Relaxed surfaces of Ba4Ti2O9 (P4/nmm)

Miller indices refer to the conventional cell with roughly a = 4.0 Å, c = 28.2 Å. A slab's termination, or an adsorbate's site, needn't be the most stable one. Unless it was free, the lattice is the bulk crystal's, which may come from another functional.

A (001) slab (8 Ba, 18 O and 4 Ti atoms), relaxed in r2SCAN+rVV10 with the first 18 atoms held:
30
Lattice="3.9614 0 0 0 3.9614 0 0 0 41.6069" pbc="T T F"
O 0.99 0.99 12.593
O 2.971 2.971 15.026
Ba 0.99 0.99 15.134
O 2.971 0.99 17.012
O 0.99 2.971 17.012
Ti 2.971 2.971 16.986
Ba 0.99 0.99 19.03
O 2.971 2.971 19.023
O 2.971 0.99 21.045
O 0.99 2.971 21.045
Ti 2.971 2.971 21.054
Ba 0.99 0.99 22.957
O 2.971 2.971 23.002
O 0.99 0.99 25.731
Ba 2.971 2.971 25.776
Ti 0.99 0.99 27.68
O 2.971 0.99 27.689
O 0.99 2.971 27.689
O 2.971 2.971 7.842
Ba 0.99 0.99 8.588
O 2.971 2.971 9.333
O 0.99 0.99 11.127
Ba 2.971 2.971 11.937
O 0.99 0.99 29.707
Ba 2.971 2.971 29.703
O 2.971 0.99 31.742
O 0.99 2.971 31.742
Ti 0.99 0.99 31.756
Ba 2.971 2.971 33.634
O 0.99 0.99 33.669

A (001) slab (8 Ba, 18 O and 4 Ti atoms), relaxed in r2SCAN+rVV10:
30
Lattice="3.9614 0 0 0 3.9614 0 0 0 41.3121" pbc="T T F"
O 0.99 0.99 7.912
Ba 2.971 2.971 7.945
Ti 0.99 0.99 9.826
O 2.971 0.99 9.838
O 0.99 2.971 9.838
O 0.99 0.99 11.874
Ba 2.971 2.971 11.872
Ti 0.99 0.99 13.909
O 2.971 0.99 13.883
O 0.99 2.971 13.883
Ba 2.971 2.971 15.764
O 0.99 0.99 15.87
O 2.971 2.971 18.307
Ba 0.99 0.99 18.942
O 2.971 2.971 19.777
O 0.99 0.99 21.536
Ba 2.971 2.971 22.37
O 0.99 0.99 23.005
O 2.971 2.971 25.442
Ba 0.99 0.99 25.548
O 2.971 0.99 27.429
O 0.99 2.971 27.429
Ti 2.971 2.971 27.404
Ba 0.99 0.99 29.44
O 2.971 2.971 29.438
O 2.971 0.99 31.474
O 0.99 2.971 31.474
Ti 2.971 2.971 31.487
Ba 0.99 0.99 33.367
O 2.971 2.971 33.4

A (113) slab (32 Ba, 72 O and 16 Ti atoms), relaxed in r2SCAN+rVV10:
120
Lattice="5.6023 0 0 2.8012 29.4645 0 0 0 26.1799" pbc="T T F"
O 5.602 18.554 7.107
Ba 2.801 17.188 7.867
O 5.602 10.169 8.02
Ti 5.602 8.402 8.129
O 2.801 27.488 8.307
O 1.402 4.071 8.353
O 4.201 4.071 8.353
Ba 5.602 28.653 8.415
Ti 5.602 19.438 8.605
Ba 2.801 10.339 8.673
O 2.801 28.929 8.657
Ba 5.602 2.014 8.845
O 1.448 15.118 8.756
O 4.154 15.118 8.756
O 5.602 21.297 8.813
O 2.801 1.65 9.126
O 1.388 7.998 9.085
O 4.214 7.998 9.085
Ba 2.801 21.239 9.136
Ti 2.801 3.659 9.309
Ba 5.602 13.074 9.282
O 2.801 12.701 9.524
O 4.147 18.888 9.578
O 7.057 18.888 9.578
Ti 2.801 14.63 9.837
Ba 5.602 5.49 10.049
O 2.801 23.532 9.994
Ba 5.602 24.23 10.065
O 2.801 5.726 10.214
O 5.602 26.758 10.508
Ba 5.602 16.548 10.597
O 2.801 16.65 10.568
O 2.801 24.872 10.582
Ti 2.801 7.443 10.781
Ba 2.801 27.464 10.834
O 2.801 9.555 11.014
O 5.602 28.13 11.041
O 1.379 3.297 11.069
O 4.223 3.297 11.069
Ti 2.801 18.469 11.203
Ba 5.602 9.427 11.399
O 1.377 14.221 11.433
O 4.226 14.221 11.433
O 2.801 20.461 11.546
Ba 2.801 1.146 11.745
Ba 5.602 20.339 11.767
O 5.602 1.001 11.863
O 1.41 7.274 11.984
O 4.192 7.274 11.984
Ti 5.602 2.867 12.184
O 5.602 11.919 12.238
Ba 2.801 12.08 12.173
O 5.602 22.801 12.333
O 4.198 18.165 12.387
O 7.007 18.165 12.387
Ti 5.602 13.93 12.652
Ba 2.801 23.403 12.701
O 5.602 24.225 12.696
Ba 2.801 4.837 12.868
O 5.602 4.938 12.897
O 5.602 15.739 13.283
Ba 2.801 15.839 13.312
Ti 5.602 6.746 13.528
O 2.801 25.916 13.484
Ba 5.602 26.738 13.479
O 1.405 2.511 13.792
O 4.198 2.511 13.792
O 2.801 27.34 13.847
O 5.602 8.757 13.941
Ba 2.801 8.597 14.007
Ti 5.602 17.81 13.996
O 1.41 13.403 14.196
O 4.192 13.403 14.196
O 5.602 19.676 14.317
Ba 5.602 0.338 14.413
Ba 2.801 19.53 14.435
O 2.801 0.215 14.633
O 1.377 6.455 14.747
O 4.226 6.455 14.747
Ba 5.602 11.25 14.781
Ti 2.801 2.208 14.977
O 4.223 17.38 15.111
O 6.982 17.38 15.111
O 2.801 22.011 15.139
O 2.801 11.122 15.166
Ba 5.602 22.677 15.346
Ti 2.801 13.233 15.399
O 2.801 4.027 15.612
Ba 5.602 4.129 15.583
O 5.602 25.269 15.598
O 2.801 23.383 15.672
O 2.801 14.951 15.966
Ba 5.602 15.187 16.131
Ba 2.801 25.911 16.115
O 5.602 26.609 16.186
Ti 2.801 6.046 16.343
O 1.455 1.788 16.602
O 4.147 1.788 16.602
O 2.801 7.975 16.656
Ba 5.602 7.602 16.898
Ti 2.801 17.017 16.871
Ba 5.602 28.902 17.044
O 1.388 12.678 17.095
O 4.214 12.678 17.095
O 2.801 19.026 17.053
Ba 5.602 18.663 17.335
O 1.448 5.558 17.424
O 4.154 5.558 17.424
O 2.801 28.844 17.367
Ba 2.801 10.338 17.507
O 5.602 21.212 17.523
Ti 5.602 1.238 17.575
O 4.201 16.605 17.827
O 7.004 16.605 17.827
Ba 2.801 21.488 17.765
O 5.602 22.653 17.873
Ti 5.602 12.274 18.051
O 5.602 10.508 18.16
Ba 2.801 3.489 18.313
O 5.602 2.123 19.073

A (101) slab (24 Ba, 54 O and 12 Ti atoms), relaxed in r2SCAN+rVV10 with the first 34 atoms held:
90
Lattice="3.9614 0 0 0 28.5172 0 0 0 27.439" pbc="T T F"
O 2.971 28.423 11.619
Ba 0.99 14.692 11.693
O 2.971 1.361 11.823
O 2.971 16.585 11.959
Ba 2.971 3.878 12.176
Ba 0.99 18.581 12.238
O 0.99 5.737 12.437
O 2.971 20.579 12.519
Ba 2.971 7.735 12.717
Ba 0.99 22.438 12.78
O 0.99 9.731 12.997
O 0.99 24.955 13.133
Ba 2.971 11.624 13.263
O 0.99 26.41 13.337
O 2.971 14.372 13.648
Ba 0.99 0.458 13.697
O 0.99 16.31 13.92
Ti 2.971 16.301 13.919
O 0.99 3.496 14.123
O 2.971 18.312 14.201
Ti 0.99 5.436 14.395
O 2.971 5.462 14.398
O 0.99 20.303 14.48
Ti 2.971 20.33 14.484
O 0.99 7.453 14.678
O 2.971 22.27 14.756
Ti 0.99 9.465 14.96
O 2.971 9.455 14.959
O 0.99 11.394 15.231
Ba 2.971 25.307 15.182
O 2.971 27.873 15.542
Ba 0.99 14.141 15.616
O 2.971 0.81 15.746
O 2.971 16.035 15.882
O 2.971 17.206 8.115
Ba 2.971 4.321 8.307
Ba 0.99 18.897 8.347
O 2.971 1.958 8.546
O 0.99 6.321 8.497
O 2.971 21.172 8.58
Ba 2.971 8.264 8.839
Ba 0.99 22.936 8.941
O 0.99 10.331 9.037
Ba 2.971 12.2 9.342
O 0.99 25.466 9.462
Ba 0.99 1.015 9.692
O 0.99 26.819 9.736
O 2.971 14.733 9.823
Ti 2.971 16.575 9.782
O 0.99 16.824 10.029
O 0.99 4.125 10.145
O 2.971 18.951 10.244
Ti 0.99 5.993 10.357
O 2.971 6.076 10.44
Ti 2.971 20.793 10.424
O 0.99 20.881 10.529
O 0.99 8.076 10.678
O 2.971 22.929 10.767
Ti 0.99 10.038 10.914
O 2.971 10.036 10.982
O 0.99 11.991 11.233
Ba 2.971 25.815 11.304
Ba 2.971 3.293 16.157
Ba 0.99 18.076 16.185
O 0.99 5.25 16.419
O 2.971 19.946 16.494
Ba 2.971 7.181 16.687
Ba 0.99 21.91 16.785
O 0.99 9.16 16.951
O 0.99 24.411 17.042
O 0.99 25.884 17.099
Ba 2.971 11.05 17.238
Ti 2.971 15.876 17.742
Ba 0.99 0.1 17.825
O 0.99 15.605 17.9
O 0.99 3.131 18.058
O 2.971 13.784 18.062
O 2.971 17.559 18.239
Ti 0.99 4.912 18.251
O 2.971 5.034 18.404
Ti 2.971 19.835 18.356
O 0.99 19.624 18.452
O 2.971 21.566 18.634
O 0.99 7.043 18.714
Ti 0.99 8.914 18.791
Ba 2.971 25.291 18.789
O 2.971 8.963 18.94
O 2.971 27.541 18.914
O 0.99 10.925 19.053
Ba 0.99 13.342 19.521

A (111) slab (32 Ba, 72 O and 16 Ti atoms), relaxed in r2SCAN+rVV10 with the first 53 atoms held:
120
Lattice="5.6023 0 0 2.8012 28.3793 0 0 0 28.6836" pbc="T T F"
O 1.401 5.904 12.023
O 4.202 5.904 12.023
Ti 2.801 20.705 12.084
Ba 5.602 22.547 12.267
O 2.801 22.655 12.277
O 1.401 9.916 12.421
O 4.202 9.916 12.421
O 5.602 25.077 12.517
Ba 2.801 25.707 12.58
O 5.602 26.539 12.662
O 2.801 28.284 12.836
Ba 2.801 0.737 12.918
O 5.602 1.367 12.981
O 4.202 16.528 13.077
O 7.003 16.528 13.077
O 2.801 3.789 13.221
Ba 5.602 3.896 13.232
Ti 2.801 5.739 13.414
O 4.202 20.54 13.475
O 7.003 20.54 13.475
O 2.801 7.766 13.615
Ba 5.602 7.773 13.616
Ti 2.801 9.787 13.816
O 2.801 11.726 14.008
Ba 5.602 11.681 14.004
O 5.602 14.441 14.277
Ba 2.801 14.487 14.282
Ti 5.602 16.38 14.47
Ba 2.801 18.394 14.67
O 5.602 18.401 14.67
O 1.401 5.627 14.811
O 4.202 5.627 14.811
Ti 5.602 20.428 14.871
Ba 2.801 22.271 15.054
O 5.602 22.378 15.065
O 1.401 9.64 15.209
O 4.202 9.64 15.209
O 2.801 24.8 15.305
Ba 5.602 25.43 15.367
O 2.801 26.262 15.45
O 5.602 28.008 15.623
Ba 5.602 0.461 15.706
O 2.801 1.091 15.768
O 4.202 16.251 15.864
O 7.003 16.251 15.864
O 5.602 3.513 16.008
Ba 2.801 3.62 16.019
Ti 5.602 5.462 16.202
O 4.202 20.264 16.262
O 7.003 20.264 16.262
Ba 2.801 7.497 16.404
O 5.602 7.49 16.403
Ti 5.602 9.511 16.603
O 5.187 15.92 7.838
O 7.139 21.118 8.108
Ba 2.936 15.04 8.747
O 5.455 18.995 8.766
Ti 5.536 17.158 9.054
Ba 2.777 19.066 9.079
Ti 5.816 21.049 9.284
O 1.53 6.144 9.406
Ba 2.824 22.949 9.49
O 5.489 22.854 9.457
O 4.029 10.255 9.821
O 7.079 16.786 9.939
O 2.755 25.394 9.892
Ba 5.603 26.114 10.03
O 8.223 26.836 10.128
O 2.613 0.189 10.239
O 4.21 16.805 10.228
Ba 5.624 1.066 10.344
O 2.793 1.632 10.391
O 5.52 4.127 10.398
Ba 2.864 4.155 10.441
O 4.057 20.762 10.535
Ti 5.853 6.005 10.615
O 5.59 8.094 10.708
O 6.914 20.754 10.723
Ba 2.785 8.042 10.788
Ti 5.335 10.03 11.001
O 5.724 11.994 11.125
Ba 2.74 11.907 11.307
O 2.798 14.758 11.278
Ba 5.622 14.607 11.653
Ti 2.82 16.664 11.839
O 2.759 18.596 11.763
Ba 5.584 18.709 12.033
O 5.622 11.426 16.829
O 2.792 14.022 16.79
Ba 2.839 11.451 16.929
Ba 5.594 14.248 17.184
O 4.124 5.337 17.501
Ti 2.782 15.878 17.502
O 2.73 18.274 17.546
O 1.25 5.365 17.65
Ti 3.049 20.071 17.684
O 2.725 22.219 17.763
O 5.616 24.537 17.84
O 1.496 9.354 17.905
Ba 5.58 17.846 17.878
Ba 5.653 21.973 17.901
O 4.38 9.249 18.042
Ba 2.83 24.925 18.007
O 5.324 25.974 17.952
O 8.149 27.692 18.061
Ba 2.81 0.098 18.303
O 5.534 0.752 18.337
O 4.186 15.809 18.553
O 7.001 15.793 18.571
Ba 5.636 3.238 18.798
O 2.662 3.293 18.762
O 4.304 20.109 18.923
Ti 3.043 5.159 18.985
O 2.775 7.126 19.291
Ba 5.568 7.167 19.251
Ti 2.509 9.131 19.424
O 3.041 10.852 19.7
Ba 5.556 11.124 19.673
O 4.34 4.985 20.154
O 1.119 9.093 20.537
